Relaxed structures from a DFT study of these cases:
- the reaction Hf(acnac)* + F* + Hacnac(g) → Hf(acnac)2* + HF(g) (acnac = 4-iminopent-2-en-2-olate) at a top Hf atom (originally bonded to already come out onto the surface, 6.3 Å from its site, and has 6 F) on fluorinated monoclinic HfO2(-111), with 18.3 F per nm²
- the reaction Hf(acnac)2* + 2 F* → Hf vacancy + HfF2(acnac)2(g) (acnac = 4-iminopent-2-en-2-olate) at a top Hf atom (originally bonded to already come out onto the surface, 6.3 Å from its site, and has 6 F) on fluorinated monoclinic HfO2(-111), with 18.3 F per nm²
- the reaction Hf* + 4 F* → Hf vacancy + HfF4(g) at a top Hf atom (originally bonded to already come out onto the surface, 6.3 Å from its site, and has 6 F) on fluorinated monoclinic HfO2(-111), with 18.3 F per nm²
- the reaction Hf* + 4 F* + 2 Hacnac(g) → Hf vacancy + HfF2(acnac)2(g) + 2 HF(g) (acnac = 4-iminopent-2-en-2-olate) at a top Hf atom (originally bonded to already come out onto the surface, 6.3 Å from its site, and has 6 F) on fluorinated monoclinic HfO2(-111), with 18.3 F per nm²
- a top Hf atom (originally bonded to already come out onto the surface, 6.3 Å from its site, and has 6 F) carrying 1 acnac (the surface has 1 F fewer; acnac = 4-iminopent-2-en-2-olate) on fluorinated monoclinic HfO2(-111), with 18.3 F per nm²
- a top Hf atom (originally bonded to already come out onto the surface, 6.3 Å from its site, and has 6 F) carrying 2 acnac (the surface has 2 F fewer; acnac = 4-iminopent-2-en-2-olate) on fluorinated monoclinic HfO2(-111), with 18.3 F per nm²

They can include metastable forms and reference structures, such as a clean host or a free molecule. Learned potentials proposed many of the starting structures, and made any amorphous part.

A slab (C10F46H16Hf36N2O50), relaxed in r2SCAN+rVV10 with the first 48 atoms held:
160
Lattice="11.8704 0 0 -4.9449 11.0328 0 0 0 30" pbc="T T F"
F 9.338 1.95 6.002
F 3.736 5.632 6
F -1.868 9.308 6
F 6.496 1.331 6.55
F 0.893 5.012 6.549
F 7.156 8.689 6.55
F 2.478 2.904 6.79
F 8.741 6.584 6.793
F 3.136 10.257 6.793
F -0.059 2.375 6.91
F 6.208 6.051 6.912
F 0.603 9.726 6.913
F 7.902 3.656 7.112
F 2.297 7.333 7.113
F -3.308 11.009 7.113
F 10.588 0.273 7.436
F 4.982 3.952 7.436
F -0.624 7.63 7.437
O 4.238 0.622 7.831
Hf 9.644 2.478 7.787
O -1.368 4.301 7.831
Hf 4.039 6.155 7.787
O 4.898 7.978 7.832
Hf -1.566 9.832 7.787
Hf 6.326 0.195 8.047
Hf 0.721 3.875 8.045
Hf 6.986 7.552 8.046
Hf 3.796 2.488 8.232
Hf -1.809 6.166 8.234
Hf 4.457 9.844 8.233
F 8.348 0.873 8.5
F 2.743 4.551 8.499
F -2.862 8.229 8.502
Hf 0.484 0.349 8.714
Hf 6.749 4.027 8.713
Hf 1.143 7.705 8.713
F 1.806 2.053 8.871
O 5.873 2.157 8.941
F 8.072 5.729 8.873
O 0.267 5.835 8.941
F 2.467 9.407 8.875
O 6.533 9.512 8.942
O -0.677 2.062 9.205
O 5.588 5.74 9.205
O -0.017 9.419 9.206
O 8.494 3.226 9.455
O 2.889 6.904 9.455
O -2.716 10.583 9.456
O 3.782 2.914 10.184
O -1.788 6.541 10.174
O 4.478 10.283 10.157
O 6.566 0.202 10.46
O 0.978 3.853 10.519
O 7.282 7.566 10.47
O 0.225 0.242 10.795
O 6.472 3.947 10.814
O 0.879 7.609 10.824
Hf 5.44 2.004 11.123
Hf -0.075 5.622 11.101
Hf 6.168 9.332 11.1
O 4.875 7.785 11.208
O 4.19 0.424 11.308
Hf -0.331 2.25 11.307
Hf 5.973 6.004 11.273
Hf 0.375 9.675 11.326
O 9.555 1.693 11.484
Hf 8.501 3.492 11.517
O -1.37 4.052 11.463
O 4.03 5.374 11.502
Hf 2.935 7.154 11.498
Hf -2.681 10.82 11.519
Hf 8.316 0.115 11.648
O -1.566 9.046 11.55
Hf -2.843 7.471 11.691
Hf 2.77 3.806 11.781
O 1.739 1.869 12.045
O 8.043 5.557 11.969
O 2.44 9.239 11.984
O 7.17 1.911 12.293
O 1.675 5.588 12.346
O -3.955 9.263 12.347
O -1.136 6.536 12.6
O 5.116 10.225 12.613
O 4.44 2.921 12.71
O -0.46 1.599 13.325
O 5.995 6.283 13.316
O 0.507 10.037 13.378
O 3.358 7.461 13.529
O 8.493 3.67 13.635
O -2.334 11.005 13.665
O 8.063 0.101 13.844
O -3.158 7.247 13.823
O 2.257 3.575 13.926
F 0.861 7.48 13.94
Hf 1.409 1.672 14.103
Hf 7.687 5.47 14.076
Hf 2.266 9.148 14.095
F -0.009 4.932 14.262
Hf 10.201 0.146 14.392
F 5.422 1.375 14.513
Hf 7.591 2.032 14.488
F 6.269 3.788 14.533
F 6.379 8.574 14.547
Hf -1.134 6.746 14.563
F -4.562 10.818 14.649
Hf 1.906 5.66 14.718
Hf -3.409 9.116 14.702
Hf 4.237 3.34 14.803
O 3.956 5.308 14.812
O -1.358 8.706 14.872
Hf 4.87 7.144 14.993
F 4.129 9.312 15.134
Hf -0.663 10.649 15.097
O 9.443 1.782 15.249
F 3.106 1.697 15.426
F 9.379 5.484 15.422
F 6.611 6.039 15.694
F 1.207 9.672 15.727
F 0.336 2.079 15.825
F 2.631 7.341 15.767
F 0.233 6.505 16.042
F -2.574 10.443 16.081
F 7.024 1.914 16.312
F 1.962 4.551 16.3
F 8.187 8.154 16.332
F 5.712 10.959 16.351
F 4.733 3.35 16.641
F 4.665 0.163 16.882
F 4.94 7.453 16.878
Hf 10.431 1.996 17.179
O 9.021 3.426 17.502
H 6.764 4.414 17.733
H 0.719 3.585 17.806
N -0.287 3.687 17.904
H 7.945 1.113 18.021
N 8.909 0.847 18.207
C 8.856 4.533 18.16
H 7.329 6.043 18.185
H 2.99 8.937 18.277
C 7.445 4.975 18.37
C -0.605 4.838 18.461
H -3.398 10.13 18.543
O -0.305 1.016 18.556
C -1.942 5.25 18.64
H 1.454 5.457 18.564
H 1.964 10.338 18.648
H 0.276 6.778 18.682
C 4.091 10.68 18.735
C 2.882 9.817 18.92
C 0.481 5.744 18.959
C 6.538 10.831 19.015
H -2.128 6.194 19.133
C 5.347 10.147 19.108
H 7.167 4.783 19.411
C -4.035 10.226 19.427
H 5.367 9.136 19.491
H 7.702 9.246 19.88
H 2.814 9.455 19.947
H 0.511 5.693 20.051
H -3.519 10.893 20.12

A slab (C10F46H16Hf36N2O50), relaxed in r2SCAN+rVV10 with the first 48 atoms held:
160
Lattice="11.8704 0 0 -4.9449 11.0328 0 0 0 30" pbc="T T F"
F 9.338 1.95 6.002
F 3.736 5.632 6
F -1.868 9.308 6
F 6.496 1.331 6.55
F 0.893 5.012 6.549
F 7.156 8.689 6.55
F 2.478 2.904 6.79
F 8.741 6.584 6.793
F 3.136 10.257 6.793
F -0.059 2.375 6.91
F 6.208 6.051 6.912
F 0.603 9.726 6.913
F 7.902 3.656 7.112
F 2.297 7.333 7.113
F -3.308 11.009 7.113
F 10.588 0.273 7.436
F 4.982 3.952 7.436
F -0.624 7.63 7.437
O 4.238 0.622 7.831
Hf 9.644 2.478 7.787
O -1.368 4.301 7.831
Hf 4.039 6.155 7.787
O 4.898 7.978 7.832
Hf -1.566 9.832 7.787
Hf 6.326 0.195 8.047
Hf 0.721 3.875 8.045
Hf 6.986 7.552 8.046
Hf 3.796 2.488 8.232
Hf -1.809 6.166 8.234
Hf 4.457 9.844 8.233
F 8.348 0.873 8.5
F 2.743 4.551 8.499
F -2.862 8.229 8.502
Hf 0.484 0.349 8.714
Hf 6.749 4.027 8.713
Hf 1.143 7.705 8.713
F 1.806 2.053 8.871
O 5.873 2.157 8.941
F 8.072 5.729 8.873
O 0.267 5.835 8.941
F 2.467 9.407 8.875
O 6.533 9.512 8.942
O -0.677 2.062 9.205
O 5.588 5.74 9.205
O -0.017 9.419 9.206
O 8.494 3.226 9.455
O 2.889 6.904 9.455
O -2.716 10.583 9.456
O 3.811 2.924 10.177
O -1.787 6.571 10.176
O 4.474 10.266 10.166
O 6.592 0.201 10.468
O 1.004 3.888 10.532
O 7.27 7.56 10.479
O 0.217 0.242 10.82
O 6.482 3.94 10.821
O 0.88 7.607 10.825
Hf 5.474 1.993 11.116
Hf -0.098 5.647 11.125
Hf 6.175 9.33 11.092
O 4.206 0.42 11.279
Hf -0.282 2.304 11.314
O -1.399 4.092 11.335
Hf 5.976 6.001 11.287
O 4.867 7.791 11.254
Hf 0.365 9.675 11.301
O 9.588 1.687 11.511
Hf 8.53 3.481 11.514
O 4.028 5.377 11.52
Hf 2.935 7.152 11.501
O -1.574 9.04 11.538
Hf -2.675 10.831 11.51
Hf 8.345 0.116 11.671
Hf -2.829 7.46 11.718
Hf 2.783 3.785 11.76
O 1.831 1.839 11.966
O 8.03 5.54 11.991
O 2.413 9.224 12
O 7.2 1.884 12.328
O 1.665 5.593 12.378
O -3.972 9.236 12.351
O 5.109 10.239 12.633
O 4.481 2.891 12.692
O -1.15 6.529 12.656
O -0.306 2.269 13.293
O 5.983 6.295 13.339
O 0.41 9.979 13.368
O 3.281 7.439 13.601
O -2.38 11 13.63
O 8.581 3.649 13.659
O -3.227 7.266 13.849
O 2.325 3.575 13.902
O 3.052 11.021 13.878
Hf 1.37 1.743 14.066
Hf 7.683 5.447 14.079
F 0.794 7.434 14.14
Hf 2.11 9.123 14.085
F -4.767 10.942 14.207
Hf 7.735 1.991 14.488
F 6.337 3.736 14.497
F -0.034 5.047 14.471
F 6.139 8.695 14.542
F 5.49 1.32 14.555
Hf 1.952 5.605 14.635
Hf -3.52 9.215 14.602
Hf 5.06 10.698 14.586
Hf -1.233 6.796 14.686
Hf 4.318 3.265 14.762
O 3.998 5.224 14.808
O -1.5 8.786 14.875
Hf 4.818 7.032 15.058
Hf -0.767 10.676 15.096
O 9.574 1.495 15.232
F 3.161 1.675 15.374
F 3.871 9.22 15.394
F 9.269 5.492 15.483
F 6.575 5.991 15.703
F 1.124 9.716 15.734
F 0.46 1.918 15.896
F 2.626 7.105 15.886
F -2.834 10.578 15.979
F 7.983 8.261 16.23
F 7.142 1.963 16.302
F 1.841 4.575 16.26
F -0.233 6.765 16.354
F 6 10.703 16.371
F 4.791 3.297 16.612
F 4.448 0.037 16.938
F 4.973 7.435 16.918
Hf 10.616 1.762 17.195
O 9.262 3.238 17.456
H 7.016 4.246 17.646
H 8.045 0.91 17.87
H 0.924 3.252 17.974
N -0.081 3.386 18.038
H 7.613 5.88 18.027
N 8.993 0.609 18.081
C 9.094 4.329 18.151
H 2.959 8.741 18.211
C 7.689 4.822 18.279
H 0.744 6.329 18.434
H 1.975 10.188 18.512
O -0.254 0.747 18.637
C -0.38 4.543 18.584
H -3.416 9.791 18.638
C -1.715 4.985 18.721
C 4.111 10.457 18.656
C 2.866 9.644 18.824
H 1.684 4.955 19.035
C 0.712 5.443 19.07
C 5.332 9.897 19.094
C 6.541 10.554 19.066
H -1.897 5.923 19.227
H 7.359 4.706 19.315
H 5.31 8.886 19.476
C -4.063 9.912 19.512
H 2.754 9.315 19.859
H 7.633 8.938 19.965
H 0.502 5.77 20.09
H -3.539 10.565 20.212

A slab (C10F46H16Hf36N2O50), relaxed in r2SCAN+rVV10 with the first 48 atoms held:
160
Lattice="11.8704 0 0 -4.9449 11.0328 0 0 0 30" pbc="T T F"
F 9.338 1.95 6.002
F 3.736 5.632 6
F -1.868 9.308 6
F 6.496 1.331 6.55
F 0.893 5.012 6.549
F 7.156 8.689 6.55
F 2.478 2.904 6.79
F 8.741 6.584 6.793
F 3.136 10.257 6.793
F -0.059 2.375 6.91
F 6.208 6.051 6.912
F 0.603 9.726 6.913
F 7.902 3.656 7.112
F 2.297 7.333 7.113
F -3.308 11.009 7.113
F 10.588 0.273 7.436
F 4.982 3.952 7.436
F -0.624 7.63 7.437
O 4.238 0.622 7.831
Hf 9.644 2.478 7.787
O -1.368 4.301 7.831
Hf 4.039 6.155 7.787
O 4.898 7.978 7.832
Hf -1.566 9.832 7.787
Hf 6.326 0.195 8.047
Hf 0.721 3.875 8.045
Hf 6.986 7.552 8.046
Hf 3.796 2.488 8.232
Hf -1.809 6.166 8.234
Hf 4.457 9.844 8.233
F 8.348 0.873 8.5
F 2.743 4.551 8.499
F -2.862 8.229 8.502
Hf 0.484 0.349 8.714
Hf 6.749 4.027 8.713
Hf 1.143 7.705 8.713
F 1.806 2.053 8.871
O 5.873 2.157 8.941
F 8.072 5.729 8.873
O 0.267 5.835 8.941
F 2.467 9.407 8.875
O 6.533 9.512 8.942
O -0.677 2.062 9.205
O 5.588 5.74 9.205
O -0.017 9.419 9.206
O 8.494 3.226 9.455
O 2.889 6.904 9.455
O -2.716 10.583 9.456
O 3.805 2.928 10.181
O -1.785 6.562 10.172
O 4.473 10.27 10.166
O 6.584 0.211 10.464
O 1.004 3.878 10.534
O 7.274 7.559 10.467
O 0.219 0.241 10.814
O 6.48 3.939 10.819
O 0.876 7.602 10.822
Hf 5.463 1.995 11.115
Hf -0.075 5.637 11.109
Hf 6.166 9.333 11.095
O 4.875 7.785 11.219
O 4.199 0.42 11.279
Hf -0.291 2.291 11.319
Hf 5.972 5.999 11.281
Hf 0.363 9.677 11.302
O -1.389 4.089 11.363
O 9.577 1.69 11.488
Hf 8.53 3.481 11.507
O 4.037 5.374 11.526
Hf 2.936 7.154 11.512
O -1.578 9.037 11.542
Hf -2.679 10.829 11.51
Hf 8.338 0.117 11.667
Hf -2.849 7.465 11.689
Hf 2.774 3.794 11.779
O 1.821 1.836 11.986
O 8.031 5.538 11.992
O 2.395 9.239 11.977
O 7.198 1.897 12.324
O -3.979 9.233 12.349
O 1.681 5.595 12.373
O -1.161 6.54 12.617
O 5.114 10.251 12.638
O 4.454 2.874 12.702
O -0.354 2.125 13.297
O 5.995 6.294 13.341
O 0.421 10.006 13.373
O 3.406 7.57 13.543
O -2.375 10.965 13.639
O 8.589 3.646 13.675
O -3.205 7.261 13.831
O 8.003 0.004 13.865
O 2.273 3.553 13.92
F 0.829 7.438 13.978
Hf 1.354 1.709 14.077
Hf 7.692 5.448 14.085
Hf 2.145 9.124 14.08
F -0.094 4.923 14.261
F -4.74 10.891 14.266
F 6.3 3.757 14.405
Hf 7.725 2.002 14.477
F 5.538 1.331 14.601
Hf -1.183 6.778 14.581
F 6.151 8.689 14.562
Hf -3.5 9.184 14.613
Hf 5.072 10.724 14.595
Hf 4.29 3.287 14.757
O 3.901 5.24 14.779
Hf 1.811 5.534 14.772
O -1.455 8.734 14.918
Hf 4.802 7.019 15.008
Hf -0.743 10.659 15.086
O 9.525 1.481 15.313
F 3.179 1.658 15.359
F 3.871 9.278 15.424
F 9.334 5.525 15.47
F 6.579 5.949 15.706
F 1.116 9.648 15.733
F 2.603 7.155 15.79
F 0.404 1.904 15.894
F -2.78 10.535 15.996
F 0.156 6.468 16.07
F 8.002 8.228 16.24
F 7.156 2.202 16.311
F 1.827 4.414 16.315
F 6.004 10.678 16.4
F 4.799 3.364 16.593
F 4.52 0.069 16.915
F 4.924 7.386 16.881
Hf 10.657 1.656 17.305
H 8.305 3.077 17.444
H 7.956 0.87 17.748
N 9.266 3.27 17.705
H 8.26 6.257 17.898
N 8.884 0.536 17.994
H 7.248 4.812 18.013
H 2.661 8.738 18.041
O -0.064 3.072 18.205
C 9.364 4.46 18.275
H 1.756 10.24 18.314
C 8.133 5.304 18.416
H 1.926 4.755 18.582
C 3.9 10.376 18.554
C -0.123 4.246 18.739
C 2.599 9.641 18.657
O 11.447 0.529 18.778
C -1.297 4.968 18.775
H -3.693 9.47 18.752
C 5.057 9.727 19.044
C 6.292 10.321 19.125
H -1.295 5.952 19.222
C 1.142 4.753 19.339
H 4.956 8.704 19.374
H 7.96 5.531 19.47
C 7.499 9.593 19.602
H 2.426 9.315 19.684
H 1.02 5.752 19.752
H 7.251 8.612 20.002
H 1.458 4.067 20.129
H -3.845 10.187 20.351

A slab (C10F46H16Hf36N2O50), relaxed in r2SCAN+rVV10 with the first 48 atoms held:
160
Lattice="11.8704 0 0 -4.9449 11.0328 0 0 0 30" pbc="T T F"
F 9.338 1.95 6.002
F 3.736 5.632 6
F -1.868 9.308 6
F 6.496 1.331 6.55
F 0.893 5.012 6.549
F 7.156 8.689 6.55
F 2.478 2.904 6.79
F 8.741 6.584 6.793
F 3.136 10.257 6.793
F -0.059 2.375 6.91
F 6.208 6.051 6.912
F 0.603 9.726 6.913
F 7.902 3.656 7.112
F 2.297 7.333 7.113
F -3.308 11.009 7.113
F 10.588 0.273 7.436
F 4.982 3.952 7.436
F -0.624 7.63 7.437
O 4.238 0.622 7.831
Hf 9.644 2.478 7.787
O -1.368 4.301 7.831
Hf 4.039 6.155 7.787
O 4.898 7.978 7.832
Hf -1.566 9.832 7.787
Hf 6.326 0.195 8.047
Hf 0.721 3.875 8.045
Hf 6.986 7.552 8.046
Hf 3.796 2.488 8.232
Hf -1.809 6.166 8.234
Hf 4.457 9.844 8.233
F 8.348 0.873 8.5
F 2.743 4.551 8.499
F -2.862 8.229 8.502
Hf 0.484 0.349 8.714
Hf 6.749 4.027 8.713
Hf 1.143 7.705 8.713
F 1.806 2.053 8.871
O 5.873 2.157 8.941
F 8.072 5.729 8.873
O 0.267 5.835 8.941
F 2.467 9.407 8.875
O 6.533 9.512 8.942
O -0.677 2.062 9.205
O 5.588 5.74 9.205
O -0.017 9.419 9.206
O 8.494 3.226 9.455
O 2.889 6.904 9.455
O -2.716 10.583 9.456
O 3.781 2.906 10.187
O -1.792 6.542 10.174
O 4.48 10.274 10.162
O 6.558 0.196 10.462
O 0.974 3.848 10.508
O 7.277 7.572 10.473
O 0.221 0.241 10.795
O 6.475 3.947 10.81
O 0.873 7.609 10.823
Hf 5.432 1.999 11.108
Hf -0.076 5.622 11.099
Hf 6.164 9.332 11.116
O 4.874 7.783 11.234
O 4.181 0.431 11.338
Hf -0.32 2.239 11.315
Hf 5.972 6.002 11.274
Hf 0.368 9.673 11.329
O 9.559 1.694 11.499
Hf 8.518 3.509 11.494
O -1.36 4.046 11.466
O 4.031 5.363 11.496
Hf 2.93 7.137 11.496
Hf -2.698 10.836 11.537
Hf 8.332 0.095 11.648
O -1.575 9.057 11.555
Hf -2.844 7.478 11.695
Hf 2.759 3.797 11.787
O 1.736 1.883 12.049
O 8.046 5.568 11.96
O 2.44 9.222 11.984
O 7.178 1.901 12.259
O 1.669 5.575 12.323
O -3.97 9.271 12.355
O -1.146 6.531 12.598
O 5.127 10.243 12.639
O 4.478 2.938 12.721
O -0.446 1.525 13.348
O 5.993 6.251 13.323
O 0.502 10.041 13.379
O 3.331 7.402 13.531
O 8.475 3.675 13.592
O -2.422 10.961 13.703
O 8.055 0.079 13.821
O -3.162 7.261 13.828
O 2.291 3.588 13.931
F 0.85 7.476 13.926
Hf 7.699 5.482 14.076
Hf 2.262 9.118 14.087
Hf 1.391 1.694 14.184
Hf 7.551 2.022 14.344
F 0.01 4.949 14.254
Hf 10.197 0.184 14.439
F 5.465 1.378 14.505
F 6.395 8.564 14.524
F 6.315 3.771 14.626
Hf -1.137 6.748 14.566
Hf 1.917 5.664 14.733
Hf -3.414 9.155 14.705
Hf 4.254 3.348 14.792
O 3.984 5.306 14.86
O -1.357 8.708 14.861
Hf 4.882 7.144 14.986
F -4.641 10.836 14.989
F 4.137 9.259 15.062
Hf -0.653 10.639 15.11
O 9.346 1.822 15.217
F 3.196 1.655 15.38
F 9.382 5.468 15.421
F 6.637 6.047 15.707
F 1.199 9.638 15.721
F 0.536 2.243 15.802
F 2.618 7.365 15.764
F 0.228 6.519 16.045
F -2.496 10.427 16.122
F 7.157 1.556 16.264
F 2 4.6 16.325
F 8.192 8.183 16.333
F 5.22 10.95 16.488
F 4.839 3.242 16.624
F 4.753 0.174 16.886
F 4.932 7.438 16.873
Hf 9.078 1.602 17.394
O 10.309 3.154 17.729
H 0.488 4.718 17.819
H 6.753 0.084 17.872
H 6.727 3.024 17.919
N 7.72 3.196 18.066
N 7.718 0.07 18.197
H 2.369 8.076 18.167
H 6.883 6.266 18.322
C -1.505 4.264 18.398
C 7.926 4.414 18.538
H 5.82 4.861 18.491
H 1.074 9.22 18.56
C -0.14 4.763 18.706
C 9.219 4.918 18.79
C 6.757 5.305 18.823
C 3.078 9.969 18.793
C 2.063 8.87 18.855
O 10.141 0.851 18.961
H -0.158 5.775 19.107
H -2.563 5.889 19.257
H -4.43 10.512 19.297
H 0.309 4.09 19.442
C 4.352 9.725 19.355
C 5.338 10.677 19.43
H 4.545 8.743 19.764
H 6.701 5.5 19.898
H 2.021 8.437 19.855
C 6.663 10.405 20.058
H 6.716 9.408 20.49
H 11.81 0.122 20.826

A slab (C10F46H16Hf36N2O50), relaxed in r2SCAN+rVV10 with the first 48 atoms held:
160
Lattice="11.8704 0 0 -4.9449 11.0328 0 0 0 30" pbc="T T F"
F 9.338 1.95 6.002
F 3.736 5.632 6
F -1.868 9.308 6
F 6.496 1.331 6.55
F 0.893 5.012 6.549
F 7.156 8.689 6.55
F 2.478 2.904 6.79
F 8.741 6.584 6.793
F 3.136 10.257 6.793
F -0.059 2.375 6.91
F 6.208 6.051 6.912
F 0.603 9.726 6.913
F 7.902 3.656 7.112
F 2.297 7.333 7.113
F -3.308 11.009 7.113
F 10.588 0.273 7.436
F 4.982 3.952 7.436
F -0.624 7.63 7.437
O 4.238 0.622 7.831
Hf 9.644 2.478 7.787
O -1.368 4.301 7.831
Hf 4.039 6.155 7.787
O 4.898 7.978 7.832
Hf -1.566 9.832 7.787
Hf 6.326 0.195 8.047
Hf 0.721 3.875 8.045
Hf 6.986 7.552 8.046
Hf 3.796 2.488 8.232
Hf -1.809 6.166 8.234
Hf 4.457 9.844 8.233
F 8.348 0.873 8.5
F 2.743 4.551 8.499
F -2.862 8.229 8.502
Hf 0.484 0.349 8.714
Hf 6.749 4.027 8.713
Hf 1.143 7.705 8.713
F 1.806 2.053 8.871
O 5.873 2.157 8.941
F 8.072 5.729 8.873
O 0.267 5.835 8.941
F 2.467 9.407 8.875
O 6.533 9.512 8.942
O -0.677 2.062 9.205
O 5.588 5.74 9.205
O -0.017 9.419 9.206
O 8.494 3.226 9.455
O 2.889 6.904 9.455
O -2.716 10.583 9.456
O 3.794 2.906 10.187
O -1.785 6.591 10.169
O 4.478 10.298 10.162
O 6.594 0.192 10.485
O 1.01 3.872 10.519
O 7.266 7.557 10.478
O 0.212 0.263 10.799
O 6.482 3.943 10.816
O 0.88 7.619 10.821
Hf 5.473 1.999 11.116
Hf -0.101 5.657 11.125
Hf 6.154 9.319 11.071
O 4.86 7.777 11.211
O 4.204 0.419 11.275
Hf -0.268 2.308 11.253
O -1.385 4.084 11.268
Hf 5.973 5.993 11.292
Hf 0.378 9.671 11.306
Hf 8.545 3.5 11.517
O 4.026 5.361 11.548
Hf 2.929 7.148 11.499
Hf -2.676 10.865 11.498
O 9.665 1.686 11.629
O -1.566 9.056 11.579
Hf 8.348 0.113 11.711
Hf -2.833 7.46 11.718
Hf 2.776 3.775 11.809
O 8.029 5.543 11.995
O 2.433 9.218 12.026
O 1.747 1.841 12.05
O 7.23 1.903 12.287
O 1.643 5.598 12.348
O -3.96 9.276 12.286
O -1.185 6.52 12.643
O 5.069 10.152 12.616
O 4.479 2.844 12.702
F -0.189 2.698 13.315
O 5.987 6.315 13.331
O 0.487 10.03 13.372
O 8.712 3.665 13.606
O 3.309 7.39 13.574
O -2.298 10.967 13.646
O 8.059 0.035 13.913
O 2.389 3.665 13.939
O -3.245 7.362 13.86
F 0.747 7.518 14.044
O 0.173 0.116 14.05
Hf 7.666 5.391 14.097
Hf 2.198 9.105 14.142
Hf 1.426 1.723 14.241
Hf 7.695 2.119 14.448
F 6.225 8.736 14.433
Hf -3.544 9.38 14.417
O 6.439 3.786 14.541
F -0.031 5.176 14.505
Hf 5.217 10.751 14.521
Hf 1.966 5.669 14.634
F 5.668 1.341 14.658
Hf -1.27 6.89 14.679
F 9.769 1.644 14.849
Hf 4.484 3.391 14.777
O 4.017 5.314 15.004
Hf 4.889 7.095 15.018
O -1.571 8.907 14.97
Hf -0.642 10.698 14.982
F 3.31 1.658 15.214
F 4.014 9.208 15.293
F 9.279 5.529 15.453
F 6.691 6.218 15.713
F 1.163 9.777 15.744
F 2.458 7.389 15.762
F 0.623 2.268 15.876
F -3.155 10.849 16.002
F 1.753 4.869 16.348
F 7.835 8.664 16.285
F 7.701 1.943 16.353
F -0.365 6.925 16.383
F 6.015 10.531 16.408
F 4.726 3.136 16.662
F 4.913 7.461 16.894
F -0.628 11.028 16.896
Hf -4.223 10.226 17.821
H 2.822 0.984 18.104
H 2.225 4.005 18.312
H -1.479 9.924 18.32
N 1.848 0.967 18.402
N -2.318 9.365 18.446
H 5.798 6.31 18.609
H 0.085 8.427 18.584
H 8.989 1.676 18.822
H 3.494 2.889 18.815
C -2.031 8.144 18.847
O 11.244 0.225 18.914
C 1.485 2.12 18.923
H -0.4 6.752 18.867
O 7.036 8.645 18.897
C 2.483 3.226 19.035
C -3.025 7.167 19.082
C 7.498 7.447 19.118
C -0.605 7.787 19.134
C 11.033 1.444 19.316
H -2.703 6.166 19.329
C 0.165 2.379 19.36
C 6.477 6.42 19.457
C 9.627 1.746 19.708
H -0.061 3.371 19.724
H 6.93 5.461 19.696
H 2.445 3.674 20.029
H 9.53 2.741 20.137
H -0.422 7.908 20.206
H 5.876 6.77 20.3
H 9.272 0.999 20.419
